Relaxed structures: Al0.3125Ga0.6875As0.75P0.25/In0.25Ga0.75As on GaAs(001)

Each layer is strained to the substrate's lattice, and an alloy is one quasirandom cell.

A superlattice of the two layers (Al9As42Ga32In7P6), relaxed in r2SCAN:
96
Lattice="7.9917 0 0 0 7.9917 0 0 0 34.2603" pbc="T T T"
Al 7.957 0.001 0.697
Ga 7.914 3.993 0.729
Ga 4.04 7.982 0.73
Ga 4.077 4.004 0.799
As 1.979 4 2.087
As 1.988 7.984 2.088
P 6.017 4 2.162
As 6.013 7.984 2.168
Al 1.992 2.003 3.486
Al 6.005 2.046 3.504
Ga 6.044 5.94 3.536
Al 1.948 5.984 3.516
As 0.007 2.019 4.903
As 3.993 2.024 4.887
P 0.007 5.966 4.899
As 3.991 5.967 4.883
Ga 0 7.943 6.223
Al 0.006 4.036 6.306
Ga 3.992 3.999 6.337
Ga 3.998 7.988 6.251
P 1.993 4.003 7.64
P 6.001 4.002 7.633
As 1.991 7.982 7.644
As 6.003 7.983 7.635
Ga 6.002 2.045 8.987
Ga 1.99 2.052 8.998
Ga 1.997 5.937 9.009
Ga 5.996 5.944 8.998
As 4.001 2.011 10.399
As 7.987 2.016 10.414
As 4.001 5.978 10.399
As 7.989 5.972 10.414
Ga 4.035 4.003 11.819
Ga 7.955 3.995 11.848
Al 0.006 7.989 11.794
Ga 3.993 7.983 11.796
As 2.018 4.001 13.21
P 5.978 4.001 13.173
As 1.993 7.981 13.229
As 5.999 7.984 13.195
Al 5.974 2.055 14.526
Al 2.021 2.011 14.612
Ga 6.01 5.931 14.559
Al 1.972 5.973 14.646
As 7.959 2.1 15.912
P 7.953 5.895 15.914
As 4.034 2.006 16.01
As 4.03 5.988 16.012
Ga 4.057 0.002 17.426
Ga 4.036 3.998 17.438
Ga 7.942 4.041 17.379
In 7.929 7.956 17.374
As 1.977 4.012 18.727
As 2.079 7.988 18.794
As 6.003 4 18.916
As 5.916 0.008 19.004
In 1.993 2.021 20.37
Ga 5.988 2.022 20.4
In 2.007 5.981 20.39
Ga 5.977 5.981 20.373
As 4.076 2.011 21.911
As 7.903 2.001 21.914
As 4.101 5.985 21.899
As 7.881 5.996 21.882
Ga 4.042 4.008 23.301
Ga 7.937 4.014 23.309
Ga 4.045 7.982 23.303
Ga 7.939 7.977 23.309
As 2.008 4.08 24.634
As 1.999 7.905 24.653
As 5.99 0.004 24.788
As 5.975 3.995 24.77
In 2.02 2.008 26.183
Ga 5.976 2.01 26.187
Ga 2.021 5.979 26.158
Ga 5.981 5.984 26.178
As 7.987 5.912 27.546
As 7.887 2.083 27.644
As 4.013 5.998 27.63
As 4.104 1.99 27.727
Ga 4.047 4.016 29.086
Ga 7.93 4.021 29.083
Ga 4.056 7.968 29.11
In 7.943 7.967 29.117
As 1.992 3.997 30.387
As 2.103 0 30.516
As 5.985 4.021 30.606
As 5.901 7.974 30.71
In 2.02 2.042 32.074
Ga 5.964 2.024 32.068
In 2.015 5.95 32.072
Ga 5.97 5.972 32.098
As 4.094 2.028 33.627
As 7.888 2.006 33.562
As 4.085 5.962 33.621
As 7.897 5.985 33.575
